Relaxed surfaces of Mg2GaSbN4 (Pc)

Miller indices refer to the conventional cell with roughly a = 5.3 Å, b = 5.7 Å, c = 8.6 Å, beta = 128.2°. A slab's termination, or an adsorbate's site, needn't be the most stable one. Unless it was free, the lattice is the bulk crystal's, which may come from another functional.

A (010) slab (4 Ga, 8 Mg, 16 N and 4 Sb atoms), relaxed in r2SCAN:
32
Lattice="5.3381 0 0 -0.0024 6.7446 0 0 0 24.0102" pbc="T T F"
N 3.25 6.721 7.184
Mg 5.241 0.015 7.313
N 3.384 3.409 7.381
Ga 5.196 3.397 7.633
Mg 2.667 1.659 8.123
N 0.671 5.017 8.086
Sb 2.689 5.114 8.096
N 0.579 1.749 8.232
N 3.218 5.109 10.064
Mg 5.323 5.051 10.148
N 3.308 1.587 10.187
Sb 5.294 1.654 10.166
N 0.696 0.034 11.003
Mg 2.666 3.366 11.038
Ga 2.651 6.702 11.012
N 0.564 3.293 11.114
N 3.232 6.665 12.896
Ga 5.321 3.33 12.998
N 3.364 3.406 13.007
Mg 5.334 6.738 12.972
N 0.638 4.96 13.823
Sb 2.624 5.026 13.844
N 0.55 1.737 13.946
Mg 2.655 1.679 13.862
N 3.247 5.121 15.778
N 3.342 1.645 15.924
Sb 0.021 1.741 15.914
Mg 5.335 5.031 15.888
Ga 2.528 0.025 16.377
N 0.716 0.036 16.629
Mg 2.571 3.388 16.697
N 0.582 3.348 16.826

A (011) slab (6 Ga, 12 Mg, 24 N and 6 Sb atoms), relaxed in r2SCAN with the first 16 atoms held:
48
Lattice="5.3381 0 0 -0.0024 8.8462 0 0 0 26.7251" pbc="T T F"
Mg 2.662 1.063 11.541
N 0.559 1.156 11.524
N 3.229 7.928 11.893
Mg 5.331 8.011 11.891
N 0.561 4.219 12.735
Mg 2.664 4.234 12.653
Sb 5.304 2.334 13.019
N 3.308 2.304 13.109
N 0.638 7.247 13.722
Sb 2.634 7.341 13.707
N 3.355 5.539 14.108
Ga 5.307 5.464 14.119
N 0.687 1.645 14.731
Ga 2.639 1.622 14.803
N 3.227 8.624 15.113
Mg 5.33 8.593 15.201
N 0.606 6.239 7.198
Mg 2.598 6.074 7.322
N 3.265 4.199 7.543
Mg 5.265 4.39 7.611
N 0.608 0.482 8.414
Mg 2.613 0.461 8.471
Sb 0.02 7.45 8.601
N 3.338 7.429 8.73
Sb 2.655 3.63 9.294
N 0.651 3.518 9.356
Ga 5.312 1.739 9.689
N 3.368 1.824 9.768
Ga 2.626 6.721 10.421
N 0.685 6.786 10.407
N 3.222 4.894 10.785
Mg 5.328 4.887 10.791
Mg 2.653 4.755 15.845
N 0.554 4.878 15.937
Mg 5.332 2.89 16.218
N 3.215 2.788 16.31
Mg 2.651 7.955 17.017
N 0.575 7.915 17.126
Sb 5.296 6.039 17.427
N 3.303 6.039 17.479
Sb 2.657 2.171 18.131
Ga 5.171 0.421 18.166
N 0.646 2.11 18.184
N 3.359 0.374 18.477
Ga 2.516 5.113 18.901
N 0.693 5.332 19.121
N 3.235 3.497 19.501
Mg 5.241 3.526 19.472

A (032) slab (14 Ga, 28 Mg, 56 N and 14 Sb atoms), relaxed in r2SCAN with the first 48 atoms held:
112
Lattice="5.3381 0 0 -0.0071 23.248 0 0 0 27.6577" pbc="T T F"
N 3.229 3.196 12.142
N 3.225 9.146 12.114
N 0.683 11.051 12.09
N 0.633 16.743 12.15
Mg 5.331 3.278 12.156
Mg 2.66 5.209 12.168
N 0.557 5.302 12.169
Mg 5.328 9.098 12.194
Ga 2.634 11.015 12.156
Ga 5.302 14.918 12.205
N 3.35 14.993 12.209
Sb 2.629 16.838 12.152
Sb 5.297 20.738 12.198
Mg 2.656 22.674 12.195
N 3.301 20.692 12.28
N 0.554 22.643 12.273
N 0.638 2.184 13.81
Sb 2.634 2.279 13.813
N 3.227 11.885 13.803
Mg 5.329 11.967 13.816
Mg 2.657 13.897 13.829
N 0.554 13.991 13.83
N 3.222 17.834 13.774
N 0.68 19.74 13.75
Ga 2.632 19.704 13.817
N 3.355 0.434 13.87
Ga 5.307 0.359 13.866
N 3.305 6.133 13.941
Sb 5.302 6.179 13.858
N 0.559 8.084 13.933
Mg 2.661 8.114 13.855
Mg 5.325 17.787 13.855
N 3.227 3.275 15.435
N 0.685 5.181 15.411
Mg 5.33 3.228 15.516
Ga 2.636 5.145 15.477
Ga 5.304 9.047 15.526
N 3.353 9.123 15.53
N 0.635 10.873 15.471
Sb 2.632 10.968 15.474
Sb 5.299 14.868 15.519
Mg 2.659 16.803 15.516
N 3.224 20.574 15.463
Mg 5.327 20.656 15.477
Mg 2.655 22.586 15.489
N 0.552 22.68 15.49
N 3.303 14.822 15.602
N 0.557 16.773 15.594
N 3.27 0.391 7.153
Mg 5.262 0.576 7.243
N 0.61 2.452 7.211
Mg 2.599 2.269 7.313
Sb 2.687 22.699 8.74
Sb 0.021 3.378 8.818
N 3.257 9.068 8.824
N 0.67 22.6 8.775
N 3.341 3.327 8.943
Mg 5.255 9.248 8.95
N 0.594 11.155 8.861
Mg 2.612 5.221 9.043
N 0.607 5.253 8.988
Mg 2.585 10.945 8.974
N 3.377 20.854 8.963
Ga 5.19 20.98 9.154
Sb 2.648 8.172 10.436
N 3.217 0.431 10.458
Mg 5.33 0.464 10.51
Ga 2.633 2.302 10.468
N 0.691 2.374 10.456
Ga 5.311 6.238 10.49
N 0.645 8.051 10.489
Sb 0.011 12.067 10.474
N 3.223 17.751 10.547
Mg 2.658 19.686 10.452
N 0.564 19.826 10.509
N 3.365 6.31 10.574
N 3.331 12.026 10.61
Mg 5.218 17.842 10.598
Mg 2.591 13.903 10.679
N 0.587 13.957 10.682
Ga 2.494 13.702 16.85
Ga 5.172 17.878 16.891
Mg 5.333 6.15 17.113
Mg 2.648 8.038 17.124
N 3.235 11.992 17.137
N 0.678 13.88 17.066
Sb 5.312 0.298 17.195
Mg 2.658 2.266 17.187
N 3.212 6.008 17.164
N 0.537 8.135 17.187
Mg 5.329 11.942 17.236
N 3.359 17.79 17.189
N 0.653 19.541 17.219
Sb 2.665 19.617 17.156
N 3.319 0.294 17.28
N 0.582 2.195 17.268
Ga 2.526 22.359 18.499
Ga 5.177 3.336 18.551
N 0.7 22.523 18.72
N 3.366 3.234 18.841
Sb 2.663 5.068 18.847
Mg 2.559 10.922 18.77
N 3.247 20.66 18.755
Mg 5.251 20.683 18.754
N 0.654 4.983 18.879
Sb 0.008 9.114 18.883
N 0.57 10.961 18.906
N 3.329 9.035 18.958
Ga 2.529 7.828 20.143
N 3.248 6.119 20.423
Mg 5.25 6.176 20.387
N 0.712 7.987 20.372

A (012) slab (8 Ga, 16 Mg, 32 N and 8 Sb atoms), relaxed in r2SCAN with the first 32 atoms held:
64
Lattice="5.3381 0 0 -0.0024 13.2872 0 0 0 24.193" pbc="T T F"
Sb 2.636 2.274 10.132
N 0.687 5.586 10.066
Ga 2.639 5.589 10.141
Mg 2.662 8.921 10.148
N 0.559 9.003 10.103
N 0.64 2.191 10.177
N 0.561 12.294 10.24
Mg 2.664 12.281 10.157
N 3.229 3.948 11.039
Ga 5.309 0.638 11.138
N 3.357 0.705 11.104
Mg 5.332 3.948 11.132
N 3.232 7.165 11.132
Mg 5.334 7.243 11.103
Sb 5.304 10.607 11.127
N 3.308 10.608 11.222
N 0.561 0.647 13.008
Sb 2.636 7.206 13.038
N 0.687 10.518 12.971
Ga 2.639 10.521 13.046
Mg 2.664 0.566 13.054
N 0.564 3.938 13.145
Mg 2.666 3.926 13.063
N 0.64 7.123 13.083
N 3.229 8.88 13.944
Sb 5.306 2.251 14.033
N 3.357 5.636 14.009
Ga 5.309 5.569 14.043
Mg 5.332 8.879 14.038
N 3.232 12.097 14.038
Mg 5.334 12.175 14.008
N 3.31 2.253 14.127
N 0.717 0.65 7.186
N 0.609 4.056 7.21
Sb 2.62 10.622 7.213
Mg 2.592 3.956 7.379
N 0.608 7.336 7.361
Mg 2.603 7.314 7.442
Ga 2.471 0.62 7.527
N 0.702 10.54 7.513
Mg 0.009 2.311 8.052
N 3.282 12.286 8.124
N 3.272 2.216 8.228
Sb 0.023 5.629 8.168
Ga 5.331 8.907 8.198
N 3.386 9.041 8.171
Mg 0.001 12.353 8.154
N 3.344 5.641 8.294
N 0.718 2.155 15.887
N 0.603 5.599 15.918
Ga 2.685 2.18 16.021
Mg 2.674 5.433 16.019
Mg 2.658 8.894 16.011
N 0.671 12.08 16.034
Sb 2.682 12.174 15.985
N 0.604 8.874 16.064
Ga 5.184 10.494 16.594
N 3.261 0.537 16.842
Mg 5.26 0.536 16.795
N 3.324 3.725 16.84
Mg 5.298 3.844 16.753
N 3.35 7.181 16.791
N 3.379 10.572 16.883
Sb 5.265 7.177 16.966
